Relaxed point defects in ZnGeO3 (Pnma)

Each is one defect in a periodic cell, named by the atoms that it adds and removes. Nearby atoms may have rearranged, and its site needn't be the most stable one. Unless it was free, the lattice is the bulk crystal's, which may come from another functional.

One interstitial Ge atom (Ge17O48Zn16, charge +3, atomic moments summing to 0.9 μB), loosely relaxed in r2SCAN:
81
Lattice="0 0 9.9839 -10.1456 0 0 -5.0728 -7.3144 4.992" pbc="T T T"
O -7.359 -1.795 1.865
O -2.219 -1.828 1.908
Ge -7.66 -3.618 2.476
Zn -10.335 -1.722 2.539
Zn -5.291 -1.721 2.472
Ge -7.537 -0.026 2.473
Ge -2.552 -0.003 2.454
O -9.251 -3.188 3.348
O -4.12 -3.129 3.369
O -4.056 -0.444 3.413
O -9.14 -0.323 3.425
O -6.558 -0.504 4.007
O -1.501 -0.491 4.009
O -11.783 -3.282 4.079
O -6.77 -3.187 4.081
O -10.413 -5.487 4.368
O -5.399 -5.492 4.552
Ge -5.142 -3.412 4.833
Zn -12.41 -5.479 4.918
Zn -7.544 -5.482 4.906
Ge -10.148 -3.665 4.932
Zn -2.725 -1.797 4.901
Zn -7.833 -1.725 4.972
Ge -0.084 -0.084 5.13
O -9.848 -1.864 5.537
O -4.769 -1.778 5.571
O -8.594 -6.853 5.896
O -13.728 -6.803 5.885
O -3.593 -4.164 5.881
O -8.602 -4.121 5.897
Ge -4.898 -5.487 6.435
O -6.046 -4.012 6.45
O -6.042 -6.965 6.452
O -11.102 -6.873 6.505
O -11.112 -4.106 6.496
O -2.285 -1.864 6.856
O -7.291 -1.833 6.898
Zn -9.922 -5.48 7.389
Ge -7.626 -3.654 7.447
Ge -12.611 -3.627 7.465
Zn -10.364 -1.924 7.464
Zn -5.263 -1.931 7.531
Ge -7.606 -0.015 7.466
Ge -2.586 -0.037 7.469
O -7.8 -5.485 7.98
O -12.61 -5.484 8.099
O -4.175 -0.469 8.342
O -4.071 -3.331 8.415
O -9.137 -3.216 8.399
O -9.184 -0.53 8.367
Zn -4.246 -5.479 8.571
O -11.633 -3.154 9.002
O -6.577 -3.169 9.007
O -1.694 -0.476 9.068
O -6.704 -0.377 9.067
O -10.287 -5.487 9.368
O -5.582 -5.492 9.795
Ge -10.214 -0.241 9.824
Zn -7.559 -5.485 9.925
Zn -7.797 -1.854 9.894
Ge -10.11 -7.295 9.956
Ge -10.112 -3.675 9.956
Zn -2.761 -1.93 9.964
Ge -5.159 -3.57 10.125
Zn -12.286 -5.487 10.207
O -4.774 -1.791 10.529
O -9.841 -1.875 10.562
O -13.644 -6.912 10.869
O -8.53 -6.9 10.87
O -8.533 -4.071 10.867
O -3.501 -4.059 10.863
O -11.141 -6.816 11.486
O -11.144 -4.157 11.483
O -5.998 -7.001 11.72
O -6.002 -3.977 11.716
Zn -9.94 -5.483 12.425
Zn -4.907 -5.485 12.46
Ge -2.536 -3.641 12.456
O -13.064 -5.484 13
O -7.925 -5.484 12.985
Ge -10.145 -7.304 14.917

O in place of one Zn atom (Ge16O49Zn15, charge -2), loosely relaxed in r2SCAN:
80
Lattice="0 0 9.9839 -10.1456 0 0 -5.0728 -7.3144 4.992" pbc="T T T"
O -7.371 -1.903 1.86
O -2.291 -1.862 1.887
Ge -2.606 -3.631 2.483
Zn -10.406 -1.805 2.541
Zn -5.266 -1.784 2.502
Ge -7.609 -0.161 2.464
O -9.263 -3.296 3.366
O -4.217 -3.233 3.369
O -3.996 -0.498 3.441
O -9.111 -0.583 3.483
O -11.73 -3.169 3.994
O -6.485 -0.668 3.97
O -1.529 -0.47 4.038
O -6.755 -3.282 4.108
O -10.515 -5.483 4.417
O -5.347 -5.506 4.43
Zn -2.773 -1.813 4.933
Ge -10.206 -3.652 4.988
Ge -5.145 -3.64 5.027
Zn -7.856 -1.788 4.953
Ge -5.036 -0.008 4.959
Ge -5.09 -7.291 5.06
Zn -12.552 -5.429 5.074
Zn -7.371 -5.422 5.069
O -9.896 -1.858 5.56
O -4.819 -1.785 5.59
O -3.476 -3.867 5.729
O -13.555 -6.953 5.877
O -8.531 -6.886 5.857
O -8.694 -4.159 5.944
O -11.262 -4.144 6.522
O -6.12 -4.11 6.512
O -11.054 -6.953 6.558
O -6.011 -6.954 6.584
O -7.375 -1.822 6.9
O -2.252 -1.776 6.895
Zn -10.016 -5.441 7.428
Ge -2.684 -3.515 7.431
Ge -7.569 -7.281 7.454
Ge -7.619 -3.677 7.458
Zn -10.363 -1.757 7.502
Zn -5.367 -1.711 7.51
O -13.615 -5.101 7.86
O -7.935 -5.49 8.017
O -12.514 -5.88 8.331
O -9.238 -3.22 8.372
O -4.137 -0.307 8.356
O -4.161 -2.918 8.458
O -9.146 -0.487 8.483
O -11.789 -3.295 9.05
O -6.592 -0.497 8.982
O -1.549 -0.505 9.037
O -6.737 -3.241 9.071
O -10.301 -5.52 9.398
O -5.481 -5.481 9.5
Ge -5.077 -7.239 9.935
Ge -5.118 -3.683 9.915
Zn -7.869 -1.794 9.895
Zn -2.775 -1.841 9.934
Zn -7.444 -5.453 9.957
Ge -10.173 -3.66 9.952
Zn -12.385 -5.458 10.23
O -9.887 -1.868 10.567
O -4.824 -1.822 10.557
O -13.632 -6.92 10.886
O -8.523 -6.872 10.892
O -8.641 -4.156 10.924
O -3.579 -4.131 10.904
O -11.147 -6.837 11.504
O -11.203 -4.172 11.493
O -5.963 -6.931 11.624
O -6.086 -4.086 11.552
Ge -12.717 -7.307 12.486
Ge -7.589 -7.276 12.489
Zn -9.943 -5.463 12.469
Zn -4.926 -5.415 12.459
Ge -7.641 -3.679 12.472
O -13.012 -5.484 13.057
O -7.869 -5.485 13.073
Ge -10.134 -7.307 14.965

O in place of one Zn atom (Ge16O49Zn15, charge -4), loosely relaxed in r2SCAN:
80
Lattice="0 0 9.9839 -10.1456 0 0 -5.0728 -7.3144 4.992" pbc="T T T"
O -8.446 -0.054 0.65
O -2.325 -1.829 1.868
O -7.316 -1.94 1.98
Ge -7.603 -3.667 2.51
Ge -2.619 -3.581 2.517
Zn -5.386 -1.692 2.515
Zn -10.363 -1.801 2.552
O -4.251 -3.191 3.338
O -9.216 -3.265 3.41
O -4.043 -0.461 3.43
O -9.116 -0.486 3.488
O -11.659 -3.105 3.936
O -6.562 -0.516 3.982
O -1.574 -0.445 4.072
O -6.729 -3.3 4.152
O -10.543 -5.487 4.4
O -5.311 -5.49 4.486
Zn -7.841 -1.754 4.877
Zn -7.355 -5.487 5.044
Ge -10.191 -3.67 4.98
Ge -5.101 -3.597 5.032
Zn -12.757 -5.493 5.051
Zn -2.72 -1.792 5.06
O -9.903 -1.844 5.548
O -3.367 -3.608 5.639
O -4.901 -1.726 5.603
O -8.647 -6.809 5.941
O -8.645 -4.161 5.937
O -6.02 -6.971 6.574
O -11.172 -6.878 6.556
O -11.167 -4.093 6.558
O -6.017 -4.003 6.574
O -13.74 -5.488 6.822
O -7.399 -1.833 6.857
O -2.244 -1.72 6.971
Zn -9.961 -5.488 7.425
Ge -7.58 -7.299 7.458
Ge -12.852 -6.951 7.511
Ge -12.851 -4.025 7.511
Ge -7.578 -3.674 7.458
Zn -10.46 -1.976 7.506
Zn -5.29 -1.863 7.547
Ge -7.695 -0.081 7.507
O -7.829 -5.484 8.026
O -9.328 -0.465 8.327
O -9.113 -3.193 8.424
O -4.151 -0.387 8.399
O -4.041 -3.172 8.481
O -12.367 -5.488 8.578
O -6.593 -0.549 8.928
O -11.634 -3.146 8.979
O -6.638 -3.207 9.061
O -1.66 -0.36 9.14
O -10.091 -5.489 9.4
O -5.375 -5.488 9.444
Zn -2.767 -1.908 9.874
Ge -10.152 -7.291 9.959
Ge -5.099 -7.243 9.971
Zn -7.436 -5.496 9.994
Ge -10.148 -3.685 9.96
Ge -5.098 -3.732 9.97
Ge -10.178 -0.063 10.023
Zn -7.796 -1.872 10.054
Zn -12.404 -5.487 10.411
O -4.829 -1.809 10.539
O -9.977 -1.932 10.594
O -13.688 -6.907 10.937
O -8.6 -6.845 10.95
O -8.585 -4.121 10.936
O -3.535 -4.062 10.931
O -11.203 -6.803 11.51
O -11.193 -4.176 11.514
O -6.068 -6.809 11.551
O -6.056 -4.158 11.557
Ge -7.606 -7.308 12.494
Zn -9.943 -5.497 12.457
Zn -4.922 -5.489 12.519
O -13.038 -5.485 13.069
O -7.907 -5.484 13.082
Ge -10.194 -7.304 14.965

O in place of one Zn atom (Ge16O49Zn15, charge -1, atomic moments summing to 0.9 μB), loosely relaxed in r2SCAN:
80
Lattice="0 0 9.9839 -10.1456 0 0 -5.0728 -7.3144 4.992" pbc="T T T"
O -7.35 -1.931 1.847
O -2.282 -1.862 1.909
Ge -7.61 -0.215 2.448
Ge -2.597 -3.633 2.493
Zn -10.399 -1.808 2.519
Zn -5.251 -1.799 2.525
O -9.274 -3.299 3.37
O -4.208 -3.251 3.396
O -4 -0.497 3.447
O -9.108 -0.602 3.47
O -11.759 -3.183 4.036
O -6.517 -0.622 3.979
O -1.52 -0.444 4.04
O -6.745 -3.269 4.091
O -10.516 -5.481 4.436
O -5.349 -5.504 4.428
Zn -2.769 -1.771 4.911
Ge -10.142 -7.305 4.992
Ge -5.153 -3.652 5.035
Ge -10.21 -3.643 4.995
Zn -7.847 -1.804 4.965
Ge -5.038 -0.005 4.963
Ge -5.088 -7.288 5.052
Zn -12.536 -5.451 5.055
Zn -7.381 -5.427 5.072
O -9.889 -1.849 5.564
O -4.803 -1.8 5.581
O -3.493 -3.94 5.804
O -13.553 -6.97 5.874
O -8.542 -6.888 5.874
O -8.704 -4.162 5.956
O -6.131 -4.118 6.509
O -6.015 -6.961 6.573
O -11.073 -6.939 6.582
O -11.274 -4.136 6.554
O -7.364 -1.827 6.91
O -2.242 -1.747 6.869
Zn -9.996 -5.429 7.426
Ge -2.659 -3.442 7.44
Ge -7.562 -7.27 7.464
Ge -7.614 -3.679 7.466
Zn -10.335 -1.74 7.504
Zn -5.352 -1.709 7.51
O -3.588 -5.153 7.74
O -7.937 -5.487 8.045
O -12.685 -5.834 8.258
O -9.241 -3.224 8.375
O -4.121 -0.328 8.377
O -4.141 -2.942 8.459
O -9.142 -0.471 8.468
O -6.589 -0.497 8.992
O -1.535 -0.507 9.018
O -11.818 -3.304 9.055
O -6.722 -3.247 9.075
O -10.4 -5.521 9.385
O -5.372 -5.468 9.443
Ge -5.055 -7.247 9.931
Ge -5.11 -3.661 9.941
Zn -7.871 -1.802 9.88
Zn -7.387 -5.441 9.978
Ge -10.171 -3.659 9.954
Zn -2.769 -1.807 9.953
Zn -12.371 -5.444 10.23
O -9.885 -1.87 10.549
O -4.821 -1.824 10.572
O -13.6 -6.918 10.866
O -8.529 -6.86 10.886
O -8.651 -4.17 10.92
O -3.572 -4.124 10.92
O -11.123 -6.851 11.521
O -11.198 -4.164 11.501
O -6.104 -4.13 11.526
O -5.97 -6.892 11.589
Ge -12.703 -7.307 12.484
Ge -7.589 -7.262 12.482
Zn -9.946 -5.459 12.478
Zn -4.908 -5.416 12.462
Ge -7.651 -3.69 12.47
O -13.001 -5.487 13.053
O -7.875 -5.484 13.08

O in place of one Zn atom (Ge16O49Zn15, charge -3, atomic moments summing to 0.9 μB), loosely relaxed in r2SCAN:
80
Lattice="0 0 9.9839 -10.1456 0 0 -5.0728 -7.3144 4.992" pbc="T T T"
Ge -0.039 -0.021 0.028
O -2.299 -1.843 1.87
O -7.357 -1.858 1.961
Ge -7.622 -3.64 2.5
Ge -2.608 -3.606 2.496
Zn -10.374 -1.787 2.536
Zn -5.37 -1.738 2.524
O -9.241 -3.266 3.38
O -4.203 -3.182 3.379
O -4.065 -0.445 3.39
O -9.11 -0.539 3.527
O -11.693 -3.153 3.965
O -6.553 -0.531 3.994
O -6.729 -3.263 4.126
O -1.582 -0.48 4.06
O -10.514 -5.488 4.388
O -5.369 -5.49 4.459
Zn -7.853 -1.757 4.901
Zn -12.576 -5.487 5.017
Zn -7.406 -5.485 5.01
Ge -10.181 -3.657 4.975
Ge -5.113 -3.638 5.019
Zn -2.739 -1.876 5.024
O -9.914 -1.851 5.567
O -4.825 -1.776 5.579
O -13.54 -7.12 5.7
O -3.396 -3.851 5.694
O -8.625 -6.832 5.91
O -8.63 -4.142 5.91
O -11.174 -6.851 6.526
O -11.177 -4.124 6.524
O -6.01 -6.979 6.576
O -6.014 -4.002 6.573
O -7.372 -1.818 6.86
O -2.288 -1.809 6.949
O -13.883 -5.482 7.394
Zn -9.968 -5.483 7.44
Ge -7.58 -7.3 7.453
Ge -12.812 -7.09 7.514
Ge -12.814 -3.876 7.51
Ge -7.58 -3.674 7.453
Zn -10.446 -1.921 7.519
Zn -5.302 -1.872 7.529
Ge -7.681 -0.053 7.488
Ge -2.552 -0.024 7.492
O -7.853 -5.486 7.997
O -9.139 -3.213 8.381
O -9.275 -0.473 8.37
O -4.171 -0.39 8.371
O -12.233 -5.487 8.468
O -4.04 -3.117 8.517
O -11.624 -3.129 8.99
O -6.623 -0.504 8.957
O -6.653 -3.179 9.055
O -1.654 -0.4 9.113
O -10.103 -5.488 9.423
O -5.473 -5.49 9.519
Zn -2.78 -1.904 9.896
Ge -10.128 -7.311 9.95
Ge -5.122 -7.261 9.969
Zn -7.485 -5.493 9.958
Ge -10.125 -3.663 9.951
Ge -5.122 -3.717 9.969
Zn -7.807 -1.783 10.024
Ge -5.108 -0.001 9.967
Zn -12.418 -5.486 10.342
O -9.891 -1.883 10.571
O -4.841 -1.804 10.556
O -13.697 -6.892 10.923
O -8.574 -6.876 10.925
O -8.569 -4.101 10.919
O -3.546 -4.075 10.915
O -11.192 -6.806 11.485
O -11.188 -4.17 11.487
O -6.053 -6.892 11.593
O -6.044 -4.087 11.597
Zn -9.941 -5.488 12.442
Zn -4.94 -5.495 12.488
O -13.035 -5.484 13.04
O -7.915 -5.486 13.052

O in place of one Zn atom (Ge16O49Zn15, charge +1, atomic moments summing to 0.9 μB), loosely relaxed in r2SCAN:
80
Lattice="0 0 9.9839 -10.1456 0 0 -5.0728 -7.3144 4.992" pbc="T T T"
O -2.204 -1.747 1.92
O -7.311 -1.839 1.965
Zn -10.342 -1.89 2.542
Zn -5.32 -1.833 2.503
Ge -2.633 0.001 2.566
O -4.064 -3.169 3.371
O -4.185 -0.456 3.43
O -9.255 -0.429 3.379
O -9.119 -3.199 3.468
O -11.662 -3.164 4.034
O -6.596 -3.283 4.102
O -6.699 -0.463 4.092
O -1.624 -0.408 4.099
O -10.427 -5.491 4.417
O -5.295 -5.497 4.37
Ge -4.965 -3.694 4.907
Ge -10.139 -7.312 5.009
Zn -12.455 -5.508 5.016
Zn -7.445 -5.497 4.955
Ge -10.134 -3.677 5.007
Zn -7.797 -1.901 4.961
Zn -2.72 -1.87 5.011
Ge -10.135 -0.062 4.972
Ge -5.116 -0.04 5.007
O -4.796 -1.884 5.578
O -9.844 -1.842 5.564
O -13.582 -6.936 5.844
O -3.417 -4.052 5.835
O -8.562 -6.865 5.938
O -8.546 -4.105 5.927
O -11.126 -6.884 6.56
O -6.078 -6.648 6.557
O -6.063 -4.334 6.562
O -11.101 -4.083 6.575
O -7.278 -1.923 6.908
O -2.247 -1.832 6.952
O -5.441 -5.497 7.136
Ge -12.747 -7.262 7.503
Zn -10.052 -5.497 7.52
Ge -2.592 -3.728 7.501
Zn -10.4 -1.869 7.496
Zn -5.271 -1.796 7.532
Ge -7.597 -0.028 7.477
Ge -2.533 -0.014 7.49
Ge -7.697 -3.673 7.561
O -12.862 -5.491 8.08
O -7.984 -5.489 8.099
O -9.164 -0.491 8.348
O -9.233 -3.201 8.437
O -4.159 -3.231 8.377
O -4.074 -0.451 8.444
O -6.612 -0.492 9.033
O -11.746 -3.2 9.074
O -6.666 -3.243 9.077
O -1.548 -0.386 9.102
O -10.448 -5.494 9.472
O -5.465 -5.491 9.618
Zn -12.494 -5.505 9.999
Zn -7.493 -5.507 10.028
Ge -10.177 -3.641 10
Ge -5.05 -3.612 9.962
Zn -7.787 -1.817 10.012
Zn -2.716 -1.801 9.962
O -9.869 -1.789 10.57
O -4.764 -1.821 10.555
O -13.654 -6.873 10.909
O -8.606 -6.894 10.927
O -8.575 -4.078 10.909
O -3.478 -4.094 10.892
O -11.104 -6.909 11.582
O -6.023 -6.894 11.555
O -11.075 -4.07 11.595
O -5.992 -4.077 11.566
Zn -9.937 -5.509 12.446
Zn -4.815 -5.503 12.384
Ge -12.658 -3.654 12.47
Ge -7.596 -3.666 12.48
O -12.948 -5.49 13.041
O -7.899 -5.49 13.019
Ge -15.12 -7.303 14.891

O in place of one Ge atom (Ge15O49Zn16, charge +2, atomic moments summing to 1.8 μB), loosely relaxed in r2SCAN:
80
Lattice="0 0 9.9839 -10.1456 0 0 -5.0728 -7.3144 4.992" pbc="T T T"
O -7.328 -1.857 1.913
O -2.22 -1.809 1.934
Ge -2.597 -3.643 2.503
Zn -5.321 -1.86 2.504
Zn -10.306 -1.751 2.457
Ge -2.648 -0.023 2.546
O -4.243 -3.318 3.425
O -9.262 -3.235 3.402
O -9.119 -0.451 3.417
O -4.087 -0.585 3.478
O -1.454 -0.474 3.921
O -11.852 -3.258 4.129
O -6.743 -3.309 4.129
O -6.572 -0.554 4.075
O -10.418 -5.499 4.437
O -5.537 -5.628 4.487
Zn -12.475 -5.32 4.972
Zn -7.565 -5.303 5.008
Ge -10.21 -3.601 5.001
Zn -7.867 -1.82 4.966
Zn -2.712 -1.716 4.961
Ge -5.136 -3.501 5.075
O -5.293 -6.832 5.179
O -9.886 -1.806 5.576
O -4.766 -1.799 5.629
O -8.371 -6.949 5.838
O -13.145 -6.915 5.894
O -3.673 -4.203 5.978
O -8.715 -4.105 5.994
O -5.687 -6.788 6.457
O -11.26 -4.161 6.488
O -6.175 -4.17 6.521
O -10.936 -6.92 6.649
O -7.27 -1.858 6.869
O -2.274 -1.861 6.904
Zn -9.963 -5.306 7.48
Zn -4.826 -5.239 7.543
Ge -7.647 -3.595 7.525
Ge -2.566 -3.635 7.51
Ge -12.601 -7.278 7.606
Zn -5.295 -1.755 7.581
Zn -10.308 -1.716 7.592
O -7.906 -5.542 8.037
O -12.952 -5.482 8.109
O -9.309 -3.328 8.346
O -4.227 -3.273 8.371
O -8.955 -0.567 8.417
O -4.039 -0.466 8.434
O -1.502 -0.708 8.818
O -6.52 -0.537 8.993
O -11.805 -3.288 9.118
O -6.787 -3.234 9.15
O -10.442 -5.53 9.409
O -5.388 -5.48 9.418
Ge -15.179 -7.274 9.966
Ge -10.135 -7.293 10.002
Zn -7.4 -5.419 9.977
Zn -12.486 -5.348 10.049
Ge -10.15 -3.684 10.011
Ge -5.153 -3.605 10.014
Zn -2.683 -1.791 9.988
Zn -8.029 -1.474 9.965
O -9.815 -1.984 10.578
O -4.744 -1.816 10.561
O -8.453 -6.968 10.794
O -13.56 -6.874 10.844
O -8.682 -4.299 10.998
O -3.61 -4.097 10.958
O -11.232 -4.164 11.531
O -11.007 -6.882 11.603
O -5.958 -6.902 11.572
O -6.098 -4.145 11.561
Ge -12.619 -7.309 12.421
Ge -7.615 -7.278 12.422
Zn -4.839 -5.474 12.435
Ge -7.656 -3.648 12.441
Zn -9.96 -5.392 12.484
O -13.009 -5.507 13.044
O -7.875 -5.519 13.062
Ge -10.089 -7.307 14.969

O in place of one Ge atom (Ge15O49Zn16, charge -2), loosely relaxed in r2SCAN:
80
Lattice="0 0 9.9839 -10.1456 0 0 -5.0728 -7.3144 4.992" pbc="T T T"
O -7.356 -1.806 1.913
O -2.23 -1.849 1.939
Zn -10.313 -1.565 2.267
Ge -2.536 -3.647 2.489
Zn -5.29 -1.871 2.5
Ge -7.65 -3.679 2.559
Ge -7.557 -0.031 2.555
O -9.262 -3.189 3.374
O -9.159 -0.463 3.441
O -4.131 -0.46 3.425
O -4.043 -3.111 3.465
O -6.674 -2.971 4.016
O -11.752 -3.315 4.118
O -1.593 -0.483 4.131
O -6.675 -0.362 4.14
O -5.498 -5.169 4.315
O -10.431 -5.509 4.426
Zn -2.773 -1.888 4.93
Zn -7.03 -6.054 4.998
Zn -12.428 -5.256 4.989
Ge -10.112 -3.637 4.991
Ge -5.175 -3.569 4.996
Zn -7.882 -1.772 5
Ge -0.023 -0.021 5.032
O -9.886 -1.827 5.639
O -4.828 -1.793 5.597
O -13.401 -6.867 5.685
O -8.572 -6.913 5.926
O -8.571 -4.113 5.871
O -3.614 -4.113 5.954
O -11.187 -4.176 6.518
O -11.08 -6.913 6.608
O -6.064 -4.003 6.626
O -6.077 -6.87 6.702
O -2.308 -1.882 6.864
O -7.36 -1.804 6.927
Zn -9.949 -5.45 7.435
Zn -4.947 -5.46 7.437
Ge -7.679 -3.662 7.448
Ge -7.62 -7.299 7.549
Ge -2.588 -3.661 7.472
Ge -2.581 -0.019 7.469
Zn -5.323 -1.855 7.554
Zn -10.479 -1.726 7.741
O -13.045 -5.529 8.015
O -7.962 -5.482 8.079
O -9.282 -3.288 8.323
O -4.156 -3.234 8.431
O -4.157 -0.434 8.367
O -8.968 -0.604 8.541
O -1.621 -0.512 8.927
O -6.561 -0.527 9.024
O -11.781 -3.296 9.059
O -6.733 -3.257 9.105
O -10.44 -5.509 9.393
O -5.4 -5.504 9.438
Ge -10.134 -7.307 9.989
Zn -12.499 -5.463 10.002
Zn -7.406 -5.466 9.997
Ge -10.145 -3.723 10.001
Ge -5.11 -3.649 10.001
Zn -7.864 -1.848 9.964
Zn -2.659 -1.8 9.975
O -9.804 -2.05 10.502
O -4.764 -1.838 10.552
O -13.641 -6.878 10.927
O -8.535 -6.904 10.866
O -3.566 -4.136 10.939
O -8.603 -4.249 10.974
O -11.2 -4.214 11.521
O -6 -6.892 11.607
O -11.064 -6.847 11.563
O -6.055 -4.048 11.595
Ge -12.597 -7.278 12.475
Zn -4.907 -5.46 12.502
Zn -9.915 -5.447 12.48
O -12.999 -5.506 13.053
O -7.913 -5.495 13.085
O -14.451 -7.015 14.701
Ge -10.133 -7.312 14.965

O in place of one Ge atom (Ge15O49Zn16, charge -4), loosely relaxed in r2SCAN:
80
Lattice="0 0 9.9839 -10.1456 0 0 -5.0728 -7.3144 4.992" pbc="T T T"
O -7.408 -1.804 1.865
O -2.247 -1.848 1.985
Zn -5.333 -1.877 2.48
Zn -10.295 -1.784 2.499
Ge -2.612 -0.02 2.611
O -9.222 -3.277 3.374
O -4.16 -0.482 3.45
O -4.003 -3.053 3.483
O -9.088 -0.559 3.533
O -11.674 -3.284 4.048
O -6.663 -3.014 3.982
O -6.647 -0.401 4.107
O -1.622 -0.499 4.162
O -5.377 -5.188 4.322
O -10.436 -5.527 4.467
Zn -2.774 -1.953 4.874
Zn -7.252 -5.607 4.965
Zn -12.556 -5.501 5.003
Ge -10.128 -3.685 5.004
Ge -5.12 -3.579 4.954
Zn -7.876 -1.789 4.955
Ge -5.092 -0.008 5.001
O -6.091 -7.11 5.6
O -9.884 -1.845 5.617
O -4.861 -1.817 5.605
O -8.537 -4.129 5.878
O -3.537 -4.104 5.939
O -8.576 -6.863 5.99
O -13.59 -6.789 6.089
O -11.128 -4.144 6.541
O -6.072 -4.144 6.537
O -11.022 -6.934 6.634
O -2.367 -1.889 6.769
O -7.278 -1.853 6.873
O -5.96 -7.007 7.049
Zn -4.727 -5.448 7.281
Zn -9.916 -5.466 7.414
Ge -7.559 -0.02 7.45
Ge -2.623 -0.05 7.373
Ge -12.627 -7.285 7.529
Ge -7.587 -3.661 7.508
Ge -2.534 -3.626 7.493
Zn -5.3 -1.871 7.577
Zn -10.346 -1.747 7.599
O -12.892 -5.457 8.124
O -7.927 -5.493 8.112
O -9.199 -3.256 8.347
O -9.079 -0.406 8.287
O -4.126 -3.24 8.376
O -4.175 -0.409 8.368
O -1.46 -0.504 8.582
O -11.686 -3.24 9.029
O -6.622 -3.218 9.039
O -6.649 -0.427 9.086
O -5.29 -5.493 9.315
O -10.403 -5.517 9.374
Ge -5.068 -7.291 9.954
Zn -7.286 -5.481 10.032
Zn -12.472 -5.419 10.049
Ge -10.074 -3.752 9.965
Ge -5.054 -3.622 9.978
Zn -8.334 -1.174 10.01
Ge -5.045 -0.063 10.01
Zn -1.903 -1.566 10.084
O -9.961 -2.07 10.59
O -4.811 -1.83 10.567
O -13.618 -6.863 10.871
O -8.61 -6.874 10.858
O -8.55 -4.234 10.91
O -3.515 -4.087 10.905
O -6.118 -6.75 11.379
O -11.173 -4.235 11.498
O -11.089 -6.859 11.564
O -5.998 -4.067 11.572
Ge -7.6 -3.638 12.427
Zn -9.936 -5.458 12.52
Ge -2.558 -3.683 12.452
Zn -4.916 -5.868 12.654
O -12.95 -5.469 13.042
O -7.905 -5.488 13.039

O in place of one Ge atom (Ge15O49Zn16, charge +3, atomic moments summing to 2.6 μB), relaxed in r2SCAN:
80
Lattice="0 0 9.9839 -10.1456 0 0 -5.0728 -7.3144 4.992" pbc="T T T"
O -2.225 -1.803 1.92
O -7.289 -1.858 1.973
Ge -7.644 -3.623 2.511
Ge -2.611 -3.629 2.497
Zn -10.339 -1.759 2.514
Zn -5.305 -1.83 2.511
Ge -2.653 -0.019 2.559
O -4.268 -3.314 3.42
O -9.275 -3.241 3.398
O -9.117 -0.444 3.412
O -4.076 -0.584 3.505
O -1.447 -0.466 3.915
O -11.86 -3.254 4.108
O -6.577 -0.535 4.1
O -6.765 -3.319 4.179
O -10.412 -5.487 4.438
O -5.543 -5.628 4.466
Ge -10.076 -7.285 4.984
Zn -12.473 -5.328 4.997
Zn -7.557 -5.309 5.006
Ge -10.219 -3.61 4.993
Zn -7.876 -1.788 4.992
Zn -2.704 -1.713 4.954
O -5.197 -6.802 5.149
Ge -5.141 -3.482 5.083
O -9.897 -1.812 5.546
O -4.786 -1.784 5.661
O -13.12 -6.985 5.848
O -8.363 -6.934 5.857
O -3.686 -4.208 5.966
O -8.733 -4.125 6
O -5.64 -6.814 6.412
O -6.179 -4.15 6.539
O -11.276 -4.147 6.482
O -10.925 -6.925 6.647
O -7.351 -1.857 6.92
O -2.283 -1.848 6.889
Zn -9.981 -5.32 7.451
Zn -4.85 -5.247 7.545
Ge -7.678 -3.637 7.53
Ge -2.597 -3.63 7.488
Zn -10.353 -1.762 7.519
Ge -12.591 -7.295 7.599
Zn -5.289 -1.726 7.609
O -12.964 -5.485 8.074
O -7.903 -5.535 8.061
O -9.35 -3.34 8.344
O -8.874 -0.74 8.325
O -4.246 -3.271 8.365
O -3.96 -0.481 8.472
O -1.439 -0.699 8.848
O -6.453 -0.505 8.955
O -11.854 -3.259 9.112
O -6.797 -3.239 9.15
O -10.464 -5.533 9.386
O -5.384 -5.477 9.424
Ge -15.168 -7.269 9.965
Ge -10.131 -7.284 10.007
Zn -12.547 -5.37 10.018
Zn -7.393 -5.373 10.01
Ge -10.244 -3.737 9.964
Ge -5.148 -3.601 10.012
Zn -2.727 -1.747 9.969
Zn -7.839 -1.62 9.966
O -9.741 -2.076 10.638
O -4.758 -1.817 10.56
O -13.543 -6.884 10.849
O -8.457 -6.894 10.81
O -8.708 -4.163 10.983
O -3.637 -4.117 10.976
O -11.271 -4.196 11.517
O -6.148 -4.161 11.534
O -10.972 -6.872 11.611
O -5.939 -6.908 11.581
Ge -7.59 -7.277 12.422
Ge -12.57 -7.229 12.434
Zn -4.861 -5.437 12.409
Zn -9.953 -5.362 12.487
O -7.887 -5.5 13.045
O -13.049 -5.525 13.078
